Relaxed structures from a DFT study of the etch step (*N)2(*NH)Si(NH2) + HF(g) + H2O(g) → (*N)2(*NH)SiF + H2O(g) + NH3(g) (HF replacing NH2, with H2O as the proton's relay) on β-Si3N4(0001) with 6.0 NH2 and 6.0 NH per nm²

They can include metastable forms and reference structures, such as a clean host or a free molecule. Learned potentials proposed many of the starting structures, and made any amorphous part.

A slab (FH48N69OSi45), relaxed in r2SCAN+rVV10 with the first 60 atoms held:
164
Lattice="13.1581 0 0 -6.5791 11.3953 0 0 0 25" pbc="T T F"
H 10.907 0.976 6
H 6.859 1.361 6
H 1.971 1.461 6
H 4.328 4.775 6
H 0.28 5.159 6
H 8.55 5.26 6
H -2.251 8.573 6
H 6.859 8.958 6
H 1.971 9.058 6
H 4.546 1.866 6.36
H -0.657 2.727 6.36
H 9.269 3.005 6.359
H -2.033 5.664 6.36
H 5.922 6.525 6.36
H 2.689 6.803 6.359
H 4.546 9.463 6.36
H -0.657 10.323 6.36
H -3.89 10.602 6.359
N 8.772 0 7.197
Si 10.487 0.212 7.197
Si 7.731 1.379 7.197
Si 1.52 2.207 7.197
N -0.203 2.392 7.197
N 4.609 2.426 7.197
N 8.752 2.779 7.197
N 2.193 3.798 7.197
Si 3.908 4.011 7.197
Si 1.152 5.177 7.197
Si 8.099 6.006 7.197
N -1.97 6.225 7.197
N 6.376 6.191 7.197
N 2.173 6.577 7.197
N -4.386 7.597 7.197
Si -2.672 7.809 7.197
Si 7.731 8.975 7.197
Si 1.52 9.804 7.197
N -0.203 9.989 7.197
N 4.609 10.023 7.197
N -4.406 10.375 7.197
N 4.386 0 8.649
N 10.985 1.02 8.649
N 1.97 1.372 8.649
N 6.783 1.406 8.649
Si 5.059 1.591 8.649
Si -1.152 2.42 8.649
Si 9.251 3.586 8.649
N -2.193 3.799 8.649
N 4.406 4.818 8.649
N 0.203 5.205 8.649
N 8.549 5.171 8.649
Si -1.52 5.389 8.649
Si 5.427 6.218 8.649
Si 2.672 7.384 8.649
N 4.386 7.597 8.649
N -2.173 8.617 8.649
N 1.97 8.969 8.649
N 6.782 9.003 8.649
Si 5.059 9.188 8.649
Si -1.152 10.017 8.649
Si -3.908 11.183 8.649
Si 10.493 0.199 10.101
Si 7.741 1.387 10.1
Si 1.507 2.209 10.1
N -0.218 2.391 10.093
N 4.615 2.414 10.096
N 8.759 2.792 10.094
N 2.191 3.799 10.127
Si 3.912 4.003 10.104
Si 1.158 5.19 10.103
Si 8.084 6.007 10.102
N -1.962 6.211 10.095
N 6.36 6.19 10.095
N 2.18 6.592 10.095
N -4.386 7.598 10.13
Si -2.665 7.797 10.102
Si 7.739 8.988 10.102
Si 1.507 9.803 10.102
N -0.218 9.987 10.095
N 4.62 10.01 10.095
N -4.396 10.39 10.096
N 2.195 11.393 10.127
Si 5.08 1.585 11.549
Si -1.168 2.406 11.549
N 10.986 1.003 11.555
N 1.955 1.378 11.555
N 6.799 1.409 11.553
Si 9.243 3.604 11.554
N 10.964 3.797 11.648
N 4.405 4.803 11.557
N 0.214 5.22 11.562
N 8.532 5.177 11.555
Si -1.507 5.384 11.556
Si 5.415 6.204 11.558
Si 2.673 7.402 11.555
N 4.391 7.599 11.646
N -2.166 8.596 11.557
N 1.953 8.973 11.556
N 6.798 9.021 11.558
Si 5.078 9.186 11.558
Si -1.16 10.003 11.556
Si -3.91 11.199 11.558
N 4.389 -0.001 11.653
N -0.156 2.416 12.926
N 4.587 2.471 12.924
N 8.748 2.73 12.936
N -2.023 6.242 12.942
N 6.42 6.209 12.94
N 2.188 6.524 12.937
N -0.153 10.013 12.938
N 4.567 10.055 12.938
N -4.396 10.319 12.944
Si 10.478 0.23 13.024
Si 7.727 1.363 13.016
Si 1.538 2.226 13.011
Si 3.906 4.037 13.036
Si 1.153 5.168 13.018
Si 8.113 6.006 13.021
Si -2.683 7.819 13.019
Si 7.722 8.958 13.023
Si 1.543 9.803 13.023
N 8.771 0 13.182
N 2.199 3.802 13.163
N -4.386 7.596 13.18
H 9.503 2.688 13.621
H -0.537 3.039 13.632
H -2.471 5.612 13.61
H 2.948 6.476 13.616
H 6.069 6.867 13.635
H 4.16 9.422 13.626
H -3.622 10.236 13.605
H -0.512 10.665 13.632
H 4.494 1.861 13.724
H 1.73 0.393 14.446
N 10.907 1.134 14.431
N 6.737 1.324 14.444
N 8.687 5.18 14.426
H -0.54 5.883 14.447
N -2.241 8.726 14.424
N 6.725 8.89 14.428
N 2.107 8.978 14.427
N 1.869 1.397 14.507
N 4.313 4.896 14.458
N 0.186 5.173 14.469
H 11.882 1.303 14.63
H 8.379 4.231 14.574
H 1.818 8.023 14.577
H -1.257 8.905 14.566
H 6.06 9.636 14.575
H 6.256 2.181 14.682
H 5.27 5.129 14.665
H 2.762 1.579 14.947
H 10.415 0.868 15.273
H 7.236 0.98 15.254
H 3.752 4.717 15.284
H 0.799 5.347 15.264
H 8.647 5.718 15.28
H -2.678 8.406 15.278
H 7.21 8.656 15.283
H 2.098 9.511 15.284
H 0.846 2.265 15.672
H -0.019 3.555 15.656
O 0.39 2.918 16.275
H 1.537 3.774 16.627
F 2.279 4.427 16.719

A slab (FH48N69OSi45), relaxed in r2SCAN+rVV10 with the first 60 atoms held:
164
Lattice="13.1581 0 0 -6.5791 11.3953 0 0 0 25" pbc="T T F"
H 10.907 0.976 6
H 6.859 1.361 6
H 1.971 1.461 6
H 4.328 4.775 6
H 0.28 5.159 6
H 8.55 5.26 6
H -2.251 8.573 6
H 6.859 8.958 6
H 1.971 9.058 6
H 4.546 1.866 6.36
H -0.657 2.727 6.36
H 9.269 3.005 6.359
H -2.033 5.664 6.36
H 5.922 6.525 6.36
H 2.689 6.803 6.359
H 4.546 9.463 6.36
H -0.657 10.323 6.36
H -3.89 10.602 6.359
N 8.772 0 7.197
Si 10.487 0.212 7.197
Si 7.731 1.379 7.197
Si 1.52 2.207 7.197
N -0.203 2.392 7.197
N 4.609 2.426 7.197
N 8.752 2.779 7.197
N 2.193 3.798 7.197
Si 3.908 4.011 7.197
Si 1.152 5.177 7.197
Si 8.099 6.006 7.197
N -1.97 6.225 7.197
N 6.376 6.191 7.197
N 2.173 6.577 7.197
N -4.386 7.597 7.197
Si -2.672 7.809 7.197
Si 7.731 8.975 7.197
Si 1.52 9.804 7.197
N -0.203 9.989 7.197
N 4.609 10.023 7.197
N -4.406 10.375 7.197
N 4.386 0 8.649
N 10.985 1.02 8.649
N 1.97 1.372 8.649
N 6.783 1.406 8.649
Si 5.059 1.591 8.649
Si -1.152 2.42 8.649
Si 9.251 3.586 8.649
N -2.193 3.799 8.649
N 4.406 4.818 8.649
N 0.203 5.205 8.649
N 8.549 5.171 8.649
Si -1.52 5.389 8.649
Si 5.427 6.218 8.649
Si 2.672 7.384 8.649
N 4.386 7.597 8.649
N -2.173 8.617 8.649
N 1.97 8.969 8.649
N 6.782 9.003 8.649
Si 5.059 9.188 8.649
Si -1.152 10.017 8.649
Si -3.908 11.183 8.649
Si 10.496 0.2 10.103
Si 7.741 1.387 10.1
Si 1.506 2.209 10.097
N -0.22 2.388 10.097
N 4.615 2.414 10.098
N 8.759 2.792 10.094
N 2.19 3.798 10.123
Si 3.91 4.004 10.103
Si 1.159 5.19 10.103
Si 8.083 6.006 10.102
N -1.963 6.21 10.094
N 6.359 6.189 10.096
N 2.181 6.592 10.094
N -4.387 7.597 10.13
Si -2.666 7.795 10.1
Si 7.738 8.987 10.102
Si 1.509 9.804 10.102
N -0.217 9.988 10.094
N 4.62 10.01 10.095
N -4.397 10.389 10.094
N 2.196 11.394 10.127
N 10.989 1.001 11.561
N 1.957 1.377 11.551
N 6.8 1.404 11.555
Si 5.08 1.586 11.55
Si -1.163 2.406 11.561
Si 9.248 3.604 11.554
N -2.192 3.797 11.649
N 4.396 4.808 11.555
N 0.217 5.218 11.556
N 8.531 5.175 11.555
Si -1.501 5.384 11.555
Si 5.413 6.203 11.557
Si 2.67 7.399 11.557
N 4.388 7.599 11.649
N -2.17 8.599 11.555
N 1.953 8.973 11.556
N 6.796 9.021 11.557
Si 5.076 9.185 11.558
Si -1.161 10.002 11.553
Si -3.908 11.198 11.554
N -2.189 11.394 11.651
N -0.158 2.411 12.947
N 4.592 2.476 12.923
N 8.75 2.729 12.936
N -2.02 6.248 12.933
N 6.42 6.208 12.938
N 2.175 6.526 12.937
N -0.156 10.012 12.936
N 4.565 10.051 12.941
N -4.391 10.313 12.939
Si 10.478 0.228 13.027
Si 7.733 1.362 13.013
Si 1.537 2.231 13.001
Si 3.903 4.038 13.036
Si 1.141 5.167 13.027
Si 8.114 6.003 13.021
Si -2.682 7.817 13.015
Si 7.722 8.955 13.02
Si 1.54 9.799 13.023
N 2.199 3.802 13.16
N 8.771 7.594 13.183
N 2.19 11.39 13.186
H 9.508 2.681 13.617
H -0.486 3.095 13.632
H -2.424 5.615 13.623
H 2.923 6.491 13.628
H 6.068 6.864 13.634
H 4.155 9.416 13.625
H -3.617 10.224 13.598
H -0.529 10.644 13.64
H 4.692 1.928 13.765
H 1.657 0.372 14.353
N 10.896 1.134 14.433
N 0.148 5.095 14.427
N 8.682 5.179 14.428
N -2.237 8.719 14.427
N 6.727 8.896 14.429
N 2.095 8.973 14.431
N 6.748 1.349 14.455
N 1.901 1.354 14.479
N 4.32 4.883 14.462
H -0.527 5.836 14.545
H 11.858 1.383 14.608
H 8.393 4.223 14.571
H 1.795 8.021 14.586
H -1.247 8.877 14.562
H 6.058 9.639 14.571
H 2.886 1.369 14.721
H 6.381 2.248 14.74
H 5.273 5.135 14.666
H 7.234 0.933 15.239
H 10.422 0.864 15.282
H 3.744 4.74 15.283
H 0.666 4.931 15.282
H 8.643 5.713 15.284
H -2.657 8.36 15.274
H 7.213 8.663 15.283
H 2.088 9.511 15.285
H 1.189 1.998 15.791
O 0.812 2.48 16.616
H 1.659 3.67 16.725
F 2.21 4.491 16.705
H 0.935 1.884 17.359

A slab (FH48N69OSi45), relaxed in r2SCAN+rVV10 with the first 60 atoms held:
164
Lattice="13.1581 0 0 -6.5791 11.3953 0 0 0 25" pbc="T T F"
H 10.907 0.976 6
H 6.859 1.361 6
H 1.971 1.461 6
H 4.328 4.775 6
H 0.28 5.159 6
H 8.55 5.26 6
H -2.251 8.573 6
H 6.859 8.958 6
H 1.971 9.058 6
H 4.546 1.866 6.36
H -0.657 2.727 6.36
H 9.269 3.005 6.359
H -2.033 5.664 6.36
H 5.922 6.525 6.36
H 2.689 6.803 6.359
H 4.546 9.463 6.36
H -0.657 10.323 6.36
H -3.89 10.602 6.359
N 8.772 0 7.197
Si 10.487 0.212 7.197
Si 7.731 1.379 7.197
Si 1.52 2.207 7.197
N -0.203 2.392 7.197
N 4.609 2.426 7.197
N 8.752 2.779 7.197
N 2.193 3.798 7.197
Si 3.908 4.011 7.197
Si 1.152 5.177 7.197
Si 8.099 6.006 7.197
N -1.97 6.225 7.197
N 6.376 6.191 7.197
N 2.173 6.577 7.197
N -4.386 7.597 7.197
Si -2.672 7.809 7.197
Si 7.731 8.975 7.197
Si 1.52 9.804 7.197
N -0.203 9.989 7.197
N 4.609 10.023 7.197
N -4.406 10.375 7.197
N 4.386 0 8.649
N 10.985 1.02 8.649
N 1.97 1.372 8.649
N 6.783 1.406 8.649
Si 5.059 1.591 8.649
Si -1.152 2.42 8.649
Si 9.251 3.586 8.649
N -2.193 3.799 8.649
N 4.406 4.818 8.649
N 0.203 5.205 8.649
N 8.549 5.171 8.649
Si -1.52 5.389 8.649
Si 5.427 6.218 8.649
Si 2.672 7.384 8.649
N 4.386 7.597 8.649
N -2.173 8.617 8.649
N 1.97 8.969 8.649
N 6.782 9.003 8.649
Si 5.059 9.188 8.649
Si -1.152 10.017 8.649
Si -3.908 11.183 8.649
N 8.771 0 10.124
Si 10.489 0.2 10.1
Si 7.738 1.389 10.101
Si 1.512 2.208 10.1
N -0.216 2.393 10.098
N 4.619 2.414 10.095
N 8.759 2.792 10.095
N 2.194 3.798 10.116
Si 3.913 3.999 10.099
Si 1.161 5.185 10.096
Si 8.083 6.009 10.101
N -1.962 6.212 10.094
N 6.357 6.191 10.096
N 2.179 6.592 10.104
N -4.387 7.598 10.128
Si -2.666 7.798 10.101
Si 7.738 8.988 10.102
Si 1.506 9.805 10.104
N -0.219 9.987 10.095
N 4.617 10.01 10.096
N -4.399 10.39 10.095
Si -1.168 2.409 11.549
N 0.214 5.198 11.544
N 10.976 1.01 11.553
N 1.97 1.384 11.551
N 6.796 1.42 11.554
Si 5.076 1.584 11.556
Si 9.242 3.606 11.553
N 4.401 4.804 11.552
N 8.534 5.18 11.553
Si -1.504 5.386 11.554
Si 5.413 6.203 11.56
Si 2.66 7.406 11.567
N -2.171 8.6 11.555
N 1.958 8.984 11.562
N 6.795 9.014 11.556
Si 5.077 9.182 11.557
Si -1.163 10.003 11.556
Si -3.912 11.199 11.557
N 10.961 3.799 11.651
N 4.381 7.596 11.663
N -2.192 11.393 11.651
N -0.152 2.388 12.923
N 4.579 2.451 12.941
N 8.741 2.735 12.938
N 6.425 6.211 12.934
N -2.012 6.254 12.935
N -0.158 10.006 12.938
N 4.576 10.058 12.938
N -4.417 10.331 12.942
Si 10.472 0.224 13.01
Si 7.716 1.367 13.021
Si 1.543 2.202 13.021
Si 3.899 4.013 13.016
Si 1.141 5.147 13.006
Si 8.118 6.011 13.017
N 2.126 6.54 12.951
Si -2.679 7.827 13.021
Si 7.72 8.959 13.024
Si 1.535 9.812 13.031
N 2.192 3.795 13.131
N 8.771 0.012 13.169
N -4.384 7.6 13.181
H 4.178 1.822 13.635
H 9.47 2.751 13.645
H -2.421 5.631 13.629
H 6.078 6.857 13.641
H 4.165 9.425 13.622
H -3.665 10.293 13.629
H -0.51 10.664 13.631
H -0.682 2.517 13.773
H 2.685 6.744 13.771
N 6.733 1.284 14.434
N 2.074 1.408 14.45
N 8.679 5.181 14.431
N -2.243 8.725 14.429
N 6.721 8.87 14.428
N 10.949 1.081 14.454
N 4.438 4.688 14.518
N 0.258 5.199 14.51
N 2.106 9.051 14.457
H 1.799 0.454 14.623
H 6.055 2.006 14.622
H 8.324 4.25 14.592
H -0.413 4.449 14.626
H 5.45 4.672 14.584
H -0.266 6.062 14.611
H -1.266 8.926 14.586
H 6.04 9.593 14.598
H 11.895 0.913 14.772
H 4.155 5.628 14.774
H 1.837 8.144 14.8
H 10.316 0.921 15.226
H 2.333 9.657 15.229
H 7.187 0.961 15.276
H 2.103 1.966 15.292
H 8.632 5.735 15.275
H -2.7 8.43 15.28
H 7.173 8.571 15.279
H 1.501 4.727 15.735
H 2.992 4.257 15.809
F 3.031 6.878 16.147
O 2.255 4.579 16.37
H 2.701 5.962 16.371

A slab (FH48N69OSi45), relaxed in r2SCAN+rVV10 with the first 60 atoms held:
164
Lattice="13.1581 0 0 -6.5791 11.3953 0 0 0 25" pbc="T T F"
H 10.907 0.976 6
H 6.859 1.361 6
H 1.971 1.461 6
H 4.328 4.775 6
H 0.28 5.159 6
H 8.55 5.26 6
H -2.251 8.573 6
H 6.859 8.958 6
H 1.971 9.058 6
H 4.546 1.866 6.36
H -0.657 2.727 6.36
H 9.269 3.005 6.359
H -2.033 5.664 6.36
H 5.922 6.525 6.36
H 2.689 6.803 6.359
H 4.546 9.463 6.36
H -0.657 10.323 6.36
H -3.89 10.602 6.359
N 8.772 0 7.197
Si 10.487 0.212 7.197
Si 7.731 1.379 7.197
Si 1.52 2.207 7.197
N -0.203 2.392 7.197
N 4.609 2.426 7.197
N 8.752 2.779 7.197
N 2.193 3.798 7.197
Si 3.908 4.011 7.197
Si 1.152 5.177 7.197
Si 8.099 6.006 7.197
N -1.97 6.225 7.197
N 6.376 6.191 7.197
N 2.173 6.577 7.197
N -4.386 7.597 7.197
Si -2.672 7.809 7.197
Si 7.731 8.975 7.197
Si 1.52 9.804 7.197
N -0.203 9.989 7.197
N 4.609 10.023 7.197
N -4.406 10.375 7.197
N 4.386 0 8.649
N 10.985 1.02 8.649
N 1.97 1.372 8.649
N 6.783 1.406 8.649
Si 5.059 1.591 8.649
Si -1.152 2.42 8.649
Si 9.251 3.586 8.649
N -2.193 3.799 8.649
N 4.406 4.818 8.649
N 0.203 5.205 8.649
N 8.549 5.171 8.649
Si -1.52 5.389 8.649
Si 5.427 6.218 8.649
Si 2.672 7.384 8.649
N 4.386 7.597 8.649
N -2.173 8.617 8.649
N 1.97 8.969 8.649
N 6.782 9.003 8.649
Si 5.059 9.188 8.649
Si -1.152 10.017 8.649
Si -3.908 11.183 8.649
Si 10.494 0.199 10.101
Si 7.741 1.387 10.099
Si 1.507 2.209 10.099
N -0.219 2.39 10.094
N 4.615 2.414 10.096
N 8.759 2.792 10.094
N 2.191 3.799 10.127
Si 3.911 4.003 10.104
Si 1.158 5.19 10.103
Si 8.084 6.007 10.101
N -1.962 6.211 10.094
N 6.36 6.19 10.095
N 2.18 6.592 10.095
N -4.386 7.598 10.129
Si -2.665 7.797 10.101
Si 7.739 8.988 10.102
Si 1.507 9.804 10.102
N -0.218 9.988 10.095
N 4.62 10.01 10.095
N -4.396 10.39 10.096
N 2.195 11.393 10.128
Si 5.08 1.586 11.549
N 10.986 1.002 11.556
N 1.956 1.379 11.555
N 6.799 1.408 11.553
Si -1.167 2.406 11.551
Si 9.244 3.603 11.554
N 10.964 3.797 11.648
N 4.403 4.805 11.556
N 0.214 5.22 11.561
N 8.532 5.177 11.555
Si -1.506 5.384 11.555
Si 5.415 6.204 11.558
Si 2.673 7.402 11.556
N 4.39 7.599 11.647
N -2.166 8.597 11.557
N 1.953 8.974 11.556
N 6.798 9.021 11.558
Si 5.078 9.186 11.557
Si -1.161 10.002 11.556
Si -3.91 11.2 11.558
N 4.389 -0.001 11.653
N -0.155 2.417 12.928
N 4.588 2.473 12.923
N 8.748 2.729 12.937
N -2.024 6.242 12.939
N 6.42 6.208 12.94
N 2.186 6.526 12.937
N -0.154 10.013 12.938
N 4.566 10.054 12.938
N -4.396 10.319 12.944
Si 10.478 0.229 13.024
Si 7.727 1.363 13.015
Si 1.54 2.227 13.01
Si 3.905 4.038 13.036
Si 1.151 5.169 13.021
Si 8.113 6.006 13.02
Si -2.682 7.819 13.018
Si 7.722 8.957 13.023
Si 1.542 9.802 13.023
N 8.771 -0.001 13.183
N 2.199 3.804 13.163
N -4.386 7.596 13.181
H 9.503 2.687 13.62
H -0.527 3.05 13.631
H -2.469 5.611 13.608
H 2.944 6.479 13.618
H 6.069 6.865 13.635
H 4.158 9.42 13.625
H -3.625 10.24 13.608
H -0.517 10.658 13.636
H 4.542 1.875 13.736
H 1.695 0.392 14.435
N 10.908 1.135 14.43
N 6.739 1.327 14.446
N 8.688 5.18 14.426
H -0.541 5.886 14.447
N -2.235 8.718 14.427
N 6.725 8.89 14.429
N 2.105 8.977 14.428
N 1.868 1.391 14.505
N 4.313 4.896 14.458
N 0.18 5.171 14.467
H 11.884 1.307 14.62
H 8.379 4.231 14.573
H 1.814 8.023 14.582
H -1.25 8.892 14.565
H 6.058 9.634 14.573
H 6.286 2.195 14.7
H 5.269 5.133 14.668
H 2.784 1.527 14.913
H 7.234 0.961 15.249
H 10.425 0.861 15.274
H 3.744 4.729 15.281
H 0.79 5.33 15.269
H 8.639 5.719 15.28
H -2.666 8.385 15.279
H 7.212 8.662 15.284
H 2.099 9.513 15.284
H 0.905 2.255 15.689
H -0.013 3.508 15.715
O 0.453 2.896 16.313
H 1.566 3.798 16.624
F 2.282 4.486 16.698
